Relaxed point defects in ScAl2 (Fd-3m)

Each is one defect in a periodic cell, named by the atoms that it adds and removes. Nearby atoms may have rearranged, and its site needn't be the most stable one. Unless it was free, the lattice is the bulk crystal's, which may come from another functional.

One Sc vacancy (Al32Sc15), relaxed in PBEsol:
47
Lattice="7.5266 -7.5266 0 7.5266 0 -7.5266 -15.0532 15.0532 15.0532" pbc="T T T"
Al 11.303 -5.638 -5.638
Al 9.415 -3.75 -5.638
Al 9.415 -5.638 -3.75
Al 7.506 -0.021 -3.728
Sc 8.466 -2.822 -2.822
Sc 4.704 0.94 -2.822
Sc 6.595 -0.932 -0.932
Sc 2.767 2.767 -0.885
Al 7.506 -3.728 -0.021
Al 3.798 -0.021 -0.021
Al 5.632 1.888 -0.007
Al 1.888 5.632 -0.007
Sc 4.704 -2.822 0.94
Al 5.632 -0.007 1.888
Al 3.798 1.903 1.903
Al 1.903 3.798 1.903
Al -0.007 5.632 1.888
Sc 2.767 -0.885 2.767
Sc -0.885 2.767 2.767
Al 1.903 1.903 3.798
Al -3.761 3.765 3.765
Al -1.884 5.643 3.765
Al -0.007 7.52 3.776
Sc 0.942 4.704 4.704
Sc -2.822 8.469 4.704
Al 1.888 -0.007 5.632
Al -0.007 1.888 5.632
Al -1.884 3.765 5.643
Al -3.761 5.643 5.643
Sc -0.885 6.641 6.641
Sc -4.713 10.34 6.595
Al -0.007 3.776 7.52
Al -3.75 7.52 7.52
Al -1.917 9.429 7.506
Al -5.624 13.137 7.506
Sc -2.822 4.704 8.469
Sc -6.586 8.467 8.467
Al -1.917 7.506 9.429
Al -7.548 13.137 9.429
Sc -4.713 6.595 10.34
Sc -8.459 10.34 10.34
Al -11.284 11.296 11.296
Al -9.414 13.166 11.296
Al -5.624 7.506 13.137
Al -7.548 9.429 13.137
Al -9.414 11.296 13.166
Al -11.284 13.166 13.166

One Al vacancy (Al31Sc16), relaxed in PBEsol:
47
Lattice="7.5266 -7.5266 0 7.5266 0 -7.5266 -15.0532 15.0532 15.0532" pbc="T T T"
Al 11.296 -5.642 -5.642
Al 9.412 -3.757 -5.642
Al 7.525 -1.88 -5.645
Al 5.647 -0.001 -5.645
Al 9.412 -5.642 -3.757
Sc 8.463 -2.831 -2.831
Sc 4.696 0.936 -2.831
Al 7.525 -5.645 -1.88
Al 1.882 -0.001 -1.88
Sc 6.59 -0.937 -0.937
Sc 2.831 2.831 -0.936
Al 5.647 -5.645 -0.001
Al 1.882 -1.88 -0.001
Al 3.763 0 0
Al 5.645 1.88 0.001
Al 0 3.763 0
Al 1.88 5.645 0.001
Sc 4.696 -2.831 0.936
Sc 0.937 0.937 0.937
Al 5.645 0.001 1.88
Al 3.804 1.948 1.948
Al 1.948 3.804 1.948
Al 0.001 5.645 1.88
Sc 2.831 -0.936 2.831
Sc -0.936 2.831 2.831
Al 0 0 3.763
Al 1.948 1.948 3.804
Al -3.763 3.763 3.763
Al -1.885 5.642 3.757
Sc 0.883 4.723 4.723
Sc -2.803 8.41 4.723
Al 1.88 0.001 5.645
Al 0.001 1.88 5.645
Al -1.885 3.757 5.642
Al -3.77 5.642 5.642
Sc -0.937 6.589 6.589
Sc -4.723 10.33 6.644
Al -3.763 7.527 7.527
Al -7.527 11.29 7.527
Sc -2.803 4.723 8.41
Sc -6.589 8.464 8.464
Sc -4.723 6.644 10.33
Sc -8.41 10.33 10.33
Al -9.474 13.105 11.249
Al -7.527 7.527 11.29
Al -9.474 11.249 13.105
Al -11.331 13.105 13.105
